Relaxed structures: P63/mmc LiO(11-20) on Pm-3m SrTiO3(110)

1 cell of LiO(11-20) on 2 of SrTiO3(110), with [1-100] along [1-10]; the film is strained by +3.2% and +2.8% in the plane and −0.8% along its normal. The learned potential PET-MAD placed the film on the substrate, for up to three pairs of terminations. DFT then relaxed up to 6 Å on each side of the interface, with the rest of the substrate held and the rest of the film rigid, and the same atoms of each slab alone.

The interface (44 Li, 86 O, 14 Sr and 14 Ti atoms), relaxed in r2SCAN+rVV10:
158
Lattice="0 5.5182 0 -7.804 0 0 0 0 50.4" pbc="T T F"
O -5.85 4.438 7.521
O -1.948 4.438 7.521
O -7.802 2.602 8.427
O -3.9 2.602 8.427
Sr -7.802 0.075 8.603
Sr -3.901 0.075 8.603
Ti -5.852 3.034 8.55
Ti -1.95 3.034 8.55
O -5.852 1.203 9.84
O -1.95 1.203 9.84
O -5.854 3.964 10.1
O -1.952 3.964 10.1
Ti -5.851 0.065 11.327
Ti -1.949 0.065 11.327
O -3.902 5.502 11.335
O 0 5.502 11.335
Sr -7.803 2.793 11.374
Sr -3.901 2.793 11.374
O -5.853 1.38 12.72
O -1.951 1.38 12.72
O -5.853 4.139 12.72
O -1.951 4.139 12.72
Sr -3.902 0 14.1
Sr 0 0 14.1
Ti -5.853 2.759 14.1
O -3.902 2.759 14.1
Ti -1.951 2.759 14.1
O 0 2.759 14.1
O -5.853 1.38 15.479
O -1.951 1.38 15.479
O -5.853 4.139 15.479
O -1.951 4.139 15.479
Ti -5.853 0 16.859
O -3.902 0 16.859
Ti -1.951 0 16.859
O 0 0 16.859
Sr -3.902 2.759 16.859
Sr 0 2.759 16.859
O -5.853 1.38 18.238
O -1.951 1.38 18.238
O -5.853 4.139 18.238
O -1.951 4.139 18.238
Sr -3.902 0 19.618
Sr 0 0 19.618
Ti -5.853 2.759 19.618
O -3.902 2.759 19.618
Ti -1.951 2.759 19.618
O 0 2.759 19.618
O -1.954 1.289 20.905
O -5.839 4.193 20.918
O -5.85 1.43 21.049
O -1.965 4.05 21.116
Sr -7.754 2.767 22.315
Sr -3.965 2.761 22.318
O -0.009 5.511 22.344
Ti -5.876 0.015 22.415
O -3.888 0.021 22.403
Ti -1.96 5.509 22.371
O -1.916 1.659 23.509
O -5.861 3.978 23.558
O -5.895 1.223 23.873
O -1.931 4.475 24.034
Ti -1.992 2.716 24.96
O -3.894 2.785 25.07
Ti -5.901 2.905 25.116
Sr -3.922 0.094 25.203
O -7.791 2.869 25.166
Sr -7.79 0.062 25.285
O -5.726 4.288 26.238
O -1.892 1.492 26.263
O -5.577 1.553 26.778
Li -4.283 3.104 27.247
Li -0.45 2.547 27.274
O -6.846 1.141 27.487
O -1.416 4.397 27.52
O -2.942 4.504 27.58
Li -2.137 0.656 27.78
Li -6.068 4.96 27.822
Li -6.082 1.988 28.993
Li -2.146 3.486 29.04
O -6.776 3.776 29.129
O -5.242 3.769 29.106
O -2.889 1.691 29.196
O -1.352 1.701 29.175
Li -0.265 5.413 29.182
Li -3.909 5.373 29.258
O -5.255 0.927 30.534
O -6.786 0.909 30.606
Li -4.06 2.687 30.616
Li -0.169 2.707 30.61
O -1.339 4.538 30.64
Li -2.091 0.842 30.716
O -2.866 4.51 30.66
Li -6.019 4.604 30.676
Li -6.008 1.781 32.188
O -2.874 1.773 32.186
O -1.339 1.864 32.187
O -6.772 3.561 32.186
Li -2.102 3.645 32.187
O -5.237 3.653 32.19
Li -4.056 5.468 32.187
Li -0.153 5.469 32.186
O -6.772 0.802 33.723
O -5.237 0.894 33.728
Li -2.102 0.886 33.725
Li -4.056 2.709 33.725
Li -0.153 2.71 33.724
Li -6.008 4.54 33.726
O -2.874 4.532 33.724
O -1.339 4.623 33.725
Li -6.008 1.781 35.263
O -2.874 1.773 35.261
O -1.339 1.864 35.262
O -6.772 3.561 35.261
Li -2.102 3.645 35.262
O -5.237 3.653 35.266
Li -4.056 5.468 35.263
Li -0.153 5.469 35.262
O -6.772 0.802 36.799
O -5.237 0.894 36.803
Li -2.102 0.886 36.8
Li -4.056 2.709 36.8
Li -0.153 2.71 36.799
Li -6.008 4.54 36.801
O -2.874 4.532 36.799
O -1.339 4.623 36.8
Li -6.008 1.781 38.339
O -2.874 1.773 38.337
O -1.339 1.864 38.338
O -6.772 3.561 38.336
Li -2.102 3.645 38.338
O -5.237 3.653 38.341
Li -4.056 5.468 38.338
Li -0.153 5.469 38.337
O -6.774 0.882 39.848
Li -4.06 2.711 39.773
Li -0.157 2.709 39.8
O -2.873 4.523 39.847
Li -2.105 0.832 39.876
O -5.234 0.903 39.852
O -1.335 4.543 39.851
Li -6.01 4.594 39.877
Li -6.008 1.897 41.345
Li -2.109 3.527 41.344
Li -4.06 5.473 41.43
Li -0.157 5.465 41.435
O -2.866 1.668 41.476
O -1.338 1.669 41.481
O -6.774 3.754 41.479
O -5.247 3.756 41.481
Li -4.059 2.711 42.721
Li -0.156 2.714 42.725
Li -2.104 0.472 42.912
O -6.77 1.107 42.866
O -5.24 1.108 42.867
O -2.871 4.315 42.864
O -1.341 4.315 42.869
Li -6.004 4.953 42.915

The strained slab of P63/mmc LiO(11-20) alone (44 Li and 44 O atoms), relaxed in r2SCAN+rVV10:
88
Lattice="0 5.5182 0 -7.804 0 0 0 0 28.8" pbc="T T F"
Li -2.125 0.479 6.722
Li -6.022 4.93 6.723
O -6.792 1.085 6.794
O -5.255 1.086 6.796
O -2.893 4.323 6.795
O -1.356 4.323 6.794
Li -4.074 2.704 6.927
Li -0.172 2.704 6.92
O -2.886 1.662 8.175
O -1.355 1.664 8.173
O -6.793 3.745 8.173
O -5.262 3.748 8.176
Li -4.075 5.465 8.188
Li -0.173 5.462 8.18
Li -6.024 1.882 8.304
Li -2.125 3.527 8.303
Li -2.123 0.818 9.77
O -6.792 0.878 9.819
O -5.255 0.898 9.82
Li -0.173 2.703 9.823
O -2.893 4.513 9.818
O -1.356 4.532 9.818
Li -6.026 4.592 9.771
Li -4.075 2.705 9.85
Li -6.027 1.774 11.325
O -2.893 1.766 11.323
O -1.358 1.857 11.324
O -6.792 3.554 11.323
O -5.256 3.646 11.327
Li -2.121 3.638 11.324
Li -4.075 5.461 11.324
Li -0.172 5.462 11.323
O -6.792 0.795 12.861
O -5.256 0.887 12.865
Li -2.121 0.879 12.862
Li -4.075 2.702 12.862
Li -0.172 2.703 12.861
Li -6.027 4.533 12.863
O -2.893 4.525 12.861
O -1.358 4.616 12.862
Li -6.027 1.774 14.4
O -2.893 1.766 14.398
O -1.358 1.857 14.4
O -6.792 3.554 14.398
O -5.256 3.646 14.403
Li -2.121 3.638 14.399
Li -4.075 5.461 14.4
Li -0.172 5.462 14.399
O -6.792 0.795 15.936
O -5.256 0.887 15.94
Li -2.121 0.879 15.937
Li -4.075 2.702 15.937
Li -0.172 2.703 15.936
Li -6.027 4.533 15.938
O -2.893 4.525 15.936
O -1.358 4.616 15.937
Li -6.027 1.774 17.476
O -2.893 1.766 17.474
O -1.358 1.857 17.475
O -6.792 3.554 17.474
O -5.256 3.646 17.478
Li -2.121 3.638 17.475
Li -4.075 5.461 17.475
Li -0.172 5.462 17.474
Li -4.079 2.704 18.91
Li -0.176 2.702 18.937
Li -2.124 0.825 19.013
O -6.793 0.875 18.985
O -5.253 0.896 18.989
O -2.892 4.516 18.984
O -1.354 4.536 18.988
Li -6.029 4.587 19.014
Li -6.027 1.89 20.482
Li -2.128 3.519 20.481
O -2.885 1.661 20.614
O -1.357 1.663 20.619
O -6.793 3.747 20.616
O -5.266 3.749 20.618
Li -4.079 5.466 20.567
Li -0.176 5.458 20.572
Li -4.078 2.704 21.858
Li -0.175 2.707 21.862
Li -2.123 0.465 22.049
O -6.789 1.101 22.003
O -5.26 1.101 22.004
O -2.89 4.308 22.002
O -1.361 4.308 22.006
Li -6.023 4.946 22.052
